Relaxed structures from a DFT study of these cases:
- Cu on Si's site in NiSi (Pnma)
- Cu on Ni's site in NiSi (Pnma)

They can include metastable forms and reference structures, such as a clean host or a free molecule. Learned potentials proposed many of the starting structures, and made any amorphous part.

A periodic cell (CuNi95Si96), relaxed in r2SCAN:
192
Lattice="-10.2237 10.0283 0 10.2237 10.0283 0 0 -10.0283 -11.1466" pbc="T T T"
Si 0.91 -5.851 -10.681
Si -4.197 -2.507 -10.683
Si 0.912 -2.507 -10.686
Si -9.309 0.835 -10.684
Si -4.198 0.835 -10.684
Si 0.91 0.837 -10.681
Si 6.031 0.84 -10.679
Si -4.193 4.175 -10.679
Si 0.914 4.179 -10.684
Si 6.025 4.18 -10.684
Si 0.913 7.521 -10.684
Si 6.051 -2.507 -10.636
Ni -2.595 -4.179 -10.094
Ni 2.503 -4.177 -10.082
Ni -7.708 -0.835 -10.094
Ni -2.595 -0.835 -10.094
Ni 2.503 -0.837 -10.082
Ni 7.633 -0.828 -10.094
Ni -7.707 2.505 -10.093
Ni -2.593 2.503 -10.093
Ni 2.517 2.509 -10.093
Ni 7.63 2.511 -10.093
Ni -2.591 5.842 -10.094
Ni 2.516 5.849 -10.094
Ni -0.039 -7.522 -9.413
Ni -0.039 -4.178 -9.413
Ni -5.151 -0.836 -9.413
Ni -0.039 -0.836 -9.413
Ni 5.071 -0.831 -9.405
Ni -5.151 2.505 -9.414
Ni -0.039 2.508 -9.413
Ni 5.072 2.51 -9.414
Ni -5.153 5.846 -9.405
Ni -0.04 5.85 -9.415
Ni 5.073 5.85 -9.413
Ni -0.04 9.193 -9.415
Si -1.641 -5.849 -8.823
Si -1.641 -2.507 -8.826
Si 3.464 -2.507 -8.813
Si -6.754 0.835 -8.824
Si -1.641 0.835 -8.823
Si 3.469 0.839 -8.821
Si 8.583 0.839 -8.822
Si -6.755 4.175 -8.821
Si -1.641 4.175 -8.822
Si 3.47 4.179 -8.824
Si -1.642 7.521 -8.824
Si 3.47 7.521 -8.826
Si 1.637 -4.179 -7.888
Si -3.469 -0.836 -7.897
Si 1.637 -0.835 -7.888
Si -8.581 2.507 -7.897
Si -3.471 2.507 -7.897
Si 1.643 2.507 -7.897
Si 6.753 2.508 -7.897
Si -3.468 5.849 -7.894
Si 1.641 5.85 -7.897
Si 6.754 5.85 -7.897
Si -3.468 9.193 -7.894
Si 1.641 9.193 -7.897
Ni 0.039 -5.853 -7.306
Ni 0.038 -2.507 -7.306
Ni -5.072 0.836 -7.308
Ni 0.039 0.839 -7.306
Ni 5.15 0.836 -7.305
Ni -5.073 4.178 -7.305
Ni 0.039 4.178 -7.307
Ni 5.151 4.178 -7.308
Ni -5.072 7.521 -7.306
Ni 0.039 7.521 -7.307
Ni 5.15 7.521 -7.307
Ni 0.039 10.864 -7.307
Ni -2.514 -2.507 -6.629
Ni 2.595 -2.507 -6.621
Ni -2.517 0.837 -6.627
Ni 2.595 0.837 -6.626
Ni -7.629 4.178 -6.626
Ni -2.517 4.178 -6.627
Ni 2.594 4.176 -6.628
Ni 7.707 4.178 -6.627
Ni -2.516 7.521 -6.627
Ni 2.595 7.521 -6.628
Ni -2.517 10.864 -6.627
Ni 2.594 10.866 -6.628
Si -0.912 -4.18 -6.039
Si -0.912 -0.834 -6.039
Si 4.198 -0.835 -6.036
Si -6.026 2.507 -6.037
Si -0.916 2.508 -6.037
Si 4.198 2.507 -6.037
Si -6.026 5.85 -6.036
Si 4.198 5.848 -6.042
Si -0.914 5.85 -6.037
Si -0.914 9.192 -6.037
Si 4.198 9.194 -6.042
Si -0.916 12.534 -6.037
Si 0.914 -2.507 -5.108
Si -4.199 0.837 -5.113
Si 0.915 0.836 -5.109
Si -4.199 4.179 -5.109
Si 0.91 4.176 -5.113
Si 6.024 4.177 -5.113
Si -4.197 7.521 -5.109
Si 0.917 7.521 -5.111
Si 6.03 7.521 -5.118
Si -4.199 10.863 -5.109
Si 0.91 10.867 -5.113
Si 0.915 14.206 -5.109
Ni -2.593 -0.831 -4.527
Ni 2.517 -0.835 -4.519
Ni -2.596 2.511 -4.52
Ni 2.517 2.507 -4.519
Ni -7.707 5.849 -4.519
Ni -2.595 5.85 -4.52
Ni 2.514 5.832 -4.529
Ni 7.631 5.845 -4.527
Ni -2.595 9.193 -4.52
Ni 2.514 9.21 -4.529
Ni -2.596 12.531 -4.52
Ni 2.517 12.535 -4.519
Ni -0.039 -0.837 -3.84
Ni -5.151 2.505 -3.839
Ni -0.039 2.509 -3.841
Ni 5.072 2.509 -3.839
Ni -5.151 5.851 -3.84
Ni -0.038 5.852 -3.84
Ni 5.076 5.857 -3.842
Ni -5.151 9.191 -3.84
Ni -0.038 9.19 -3.84
Ni 5.076 9.185 -3.842
Ni -0.039 12.533 -3.841
Ni -0.039 15.879 -3.84
Si -1.632 0.846 -3.256
Si 3.471 0.835 -3.251
Si -6.753 4.179 -3.251
Si -1.642 7.521 -3.251
Si 3.425 7.521 -3.296
Si 8.578 7.521 -3.253
Si -1.632 14.196 -3.256
Si -1.641 4.181 -3.25
Si 3.473 4.177 -3.247
Si -6.754 7.521 -3.25
Si -1.641 10.861 -3.25
Si 3.473 10.866 -3.247
Si -3.475 2.51 -2.323
Si 1.64 2.505 -2.324
Si 1.645 5.848 -2.324
Si 6.794 5.808 -2.344
Si -3.47 5.85 -2.323
Si -8.581 9.193 -2.323
Si -3.47 9.192 -2.323
Si 1.645 9.194 -2.324
Si 6.794 9.235 -2.344
Si -3.475 12.532 -2.323
Si 1.64 12.538 -2.324
Si 1.642 15.878 -2.323
Cu 5.162 7.521 -1.764
Ni 0.041 0.835 -1.733
Ni -5.073 4.181 -1.733
Ni 0.04 4.182 -1.733
Ni 5.152 4.194 -1.73
Ni -5.073 7.521 -1.733
Ni 0.039 7.521 -1.733
Ni 5.152 10.848 -1.73
Ni -5.073 10.861 -1.733
Ni 0.04 10.861 -1.733
Ni 0.041 14.207 -1.733
Ni 0.037 17.55 -1.735
Ni -2.517 4.178 -1.053
Ni 2.589 4.171 -1.051
Ni -7.63 7.521 -1.053
Ni -2.517 7.521 -1.054
Ni 2.607 7.521 -1.059
Ni 7.69 7.521 -1.065
Ni -7.627 10.865 -1.054
Ni -2.517 10.865 -1.053
Ni 2.589 10.871 -1.051
Ni 2.596 14.205 -1.054
Ni 7.713 10.88 -1.049
Ni -2.511 14.191 -1.049
Si -0.909 2.511 -0.462
Si -6.027 5.851 -0.463
Si -0.916 5.85 -0.464
Si -6.027 9.191 -0.463
Si -0.916 9.192 -0.464
Si 9.308 9.192 -0.466
Si -6.024 12.537 -0.466
Si -0.909 12.532 -0.462
Si 4.2 12.534 -0.466
Si -0.915 15.879 -0.466
Si 4.177 5.82 -0.427
Si 4.177 9.223 -0.427

A periodic cell (CuNi96Si95), relaxed in r2SCAN:
192
Lattice="-10.2237 10.0283 0 10.2237 10.0283 0 0 -10.0283 -11.1466" pbc="T T T"
Si 0.911 -5.854 -10.677
Si -4.195 -2.507 -10.676
Si 0.922 -2.507 -10.684
Si 6.026 -2.507 -10.697
Si -9.313 0.832 -10.682
Si -4.192 0.837 -10.683
Si 0.911 0.84 -10.677
Si 6.022 0.843 -10.68
Si -4.201 4.171 -10.68
Si 0.911 4.183 -10.682
Si 6.031 4.177 -10.683
Si 0.903 7.521 -10.706
Ni -2.592 -4.177 -10.094
Ni 2.521 -4.182 -10.097
Ni -7.713 -0.839 -10.102
Ni -2.592 -0.837 -10.094
Ni 2.521 -0.832 -10.097
Ni 7.624 -0.836 -10.096
Ni -7.711 2.498 -10.084
Ni -2.594 2.506 -10.09
Ni 2.512 2.516 -10.084
Ni 7.629 2.508 -10.09
Ni -2.599 5.85 -10.096
Ni 2.511 5.853 -10.102
Ni -0.037 -7.525 -9.409
Ni -0.036 -4.178 -9.415
Ni -5.147 -0.826 -9.424
Ni -0.036 -0.836 -9.415
Ni 5.074 -0.837 -9.417
Ni -5.153 2.5 -9.406
Ni -0.037 2.511 -9.409
Ni 5.07 2.515 -9.406
Ni 5.076 5.84 -9.424
Ni -5.15 5.851 -9.417
Ni -0.044 5.857 -9.42
Ni -0.044 9.186 -9.42
Si -1.643 -5.845 -8.821
Si -1.635 -2.507 -8.822
Si 3.475 -2.507 -8.832
Si -6.755 0.824 -8.817
Si -1.643 0.831 -8.821
Si 3.472 0.84 -8.825
Si 8.581 0.835 -8.825
Si -6.752 4.174 -8.825
Si -1.643 4.179 -8.825
Si 3.468 4.191 -8.817
Si -1.647 7.521 -8.825
Si 3.464 7.521 -8.84
Si 1.647 -4.181 -7.9
Si -3.482 -0.86 -7.875
Si 1.647 -0.833 -7.9
Si -8.578 2.492 -7.885
Si -3.472 2.498 -7.894
Si 1.646 2.522 -7.885
Si 6.751 2.517 -7.894
Si -3.472 5.848 -7.897
Si 1.641 5.858 -7.9
Si 6.741 5.875 -7.875
Si -3.472 9.195 -7.897
Si 1.641 9.184 -7.9
Ni 5.126 7.521 -7.377
Ni 0.046 -5.852 -7.311
Ni 0.063 -2.507 -7.311
Ni -5.074 0.821 -7.305
Ni 0.046 0.838 -7.311
Ni 5.151 0.842 -7.306
Ni -5.072 4.172 -7.306
Ni 0.038 4.185 -7.309
Ni 5.149 4.193 -7.305
Ni -5.073 7.521 -7.306
Ni 0.036 7.521 -7.308
Ni 0.038 10.858 -7.309
Ni -2.465 -2.507 -6.672
Ni 2.601 -2.507 -6.631
Ni -2.514 0.833 -6.634
Ni 2.599 0.839 -6.629
Ni -7.625 4.176 -6.629
Ni -2.52 4.175 -6.629
Ni 2.61 4.208 -6.624
Ni 7.71 4.181 -6.634
Ni -2.519 7.521 -6.628
Ni 2.604 7.521 -6.629
Ni 2.61 10.835 -6.624
Ni -2.52 10.868 -6.629
Si -0.916 -4.173 -6.042
Si -0.916 -0.841 -6.042
Si 4.2 -0.832 -6.039
Si -6.027 2.494 -6.041
Si -0.911 2.508 -6.041
Si 4.197 2.52 -6.041
Si -6.023 5.846 -6.039
Si -0.917 5.851 -6.037
Si 4.276 5.913 -5.978
Si 4.276 9.129 -5.978
Si -0.917 9.192 -6.037
Si -0.911 12.534 -6.041
Si 0.924 -2.507 -5.111
Si -4.198 0.808 -5.114
Si 0.912 0.832 -5.115
Si -4.199 4.168 -5.109
Si 0.922 4.183 -5.115
Si 6.025 4.206 -5.114
Si -4.197 7.521 -5.109
Si 0.925 7.521 -5.112
Cu 5.988 7.521 -5.05
Si -4.199 10.875 -5.109
Si 0.922 10.86 -5.115
Si 0.912 14.21 -5.115
Ni -2.563 -0.761 -4.514
Ni 2.522 -0.832 -4.521
Ni -2.593 2.503 -4.522
Ni 2.515 2.501 -4.524
Ni -7.702 5.847 -4.521
Ni -2.596 5.846 -4.519
Ni 2.512 5.845 -4.52
Ni 7.66 5.775 -4.514
Ni -2.596 9.196 -4.519
Ni 2.512 9.198 -4.52
Ni -2.593 12.54 -4.522
Ni 2.515 12.542 -4.524
Ni -0.028 -0.839 -3.846
Ni -5.149 2.492 -3.843
Ni -0.037 2.51 -3.844
Ni 5.075 2.522 -3.843
Ni 4.996 5.731 -3.76
Ni -5.149 5.846 -3.842
Ni -0.038 5.851 -3.841
Ni -5.149 9.196 -3.842
Ni -0.038 9.192 -3.841
Ni 4.996 9.312 -3.76
Ni -0.037 12.533 -3.844
Ni -0.028 15.881 -3.846
Si 3.473 0.839 -3.25
Si -6.75 4.175 -3.25
Si -1.639 4.175 -3.252
Si -6.749 7.521 -3.252
Si -1.64 7.521 -3.252
Si 3.514 7.521 -3.285
Si 8.528 7.521 -3.33
Si -1.639 10.867 -3.252
Si -1.63 0.845 -3.24
Si 3.442 4.15 -3.228
Si 3.442 10.892 -3.228
Si -1.63 14.197 -3.24
Si 6.742 5.842 -2.363
Si 6.742 9.201 -2.363
Si -3.465 2.504 -2.323
Si 1.636 2.501 -2.319
Si -3.47 5.848 -2.322
Si 1.646 5.856 -2.325
Si -8.587 9.184 -2.327
Si -3.47 9.195 -2.322
Si 1.646 9.186 -2.325
Si -3.465 12.539 -2.323
Si 1.636 12.542 -2.319
Si 1.637 15.886 -2.327
Ni 0.007 17.55 -1.762
Ni 0.042 0.834 -1.729
Ni 5.144 4.146 -1.706
Ni -5.071 4.173 -1.735
Ni 0.039 4.178 -1.73
Ni -5.069 7.521 -1.733
Ni 0.04 7.521 -1.733
Ni 5.152 7.521 -1.741
Ni -5.071 10.869 -1.735
Ni 0.039 10.865 -1.73
Ni 5.144 10.896 -1.706
Ni 0.042 14.209 -1.729
Ni -2.515 4.178 -1.056
Ni -7.628 7.521 -1.058
Ni -2.518 7.521 -1.055
Ni 2.599 7.521 -1.058
Ni 7.694 7.521 -1.082
Ni -7.632 10.854 -1.054
Ni -2.515 10.864 -1.056
Ni 2.592 14.217 -1.054
Ni 2.587 4.174 -1.045
Ni 2.587 10.868 -1.045
Ni 7.706 10.86 -1.05
Ni -2.518 14.211 -1.05
Si -0.916 2.505 -0.46
Si -6.022 5.848 -0.464
Si 4.199 5.845 -0.474
Si -0.912 5.85 -0.463
Si -6.022 9.194 -0.464
Si -0.912 9.192 -0.463
Si 4.199 9.197 -0.474
Si 9.298 9.184 -0.475
Si -0.916 12.537 -0.46
Si -0.926 15.886 -0.475
Si -6.034 12.521 -0.449
Si 4.19 12.549 -0.449
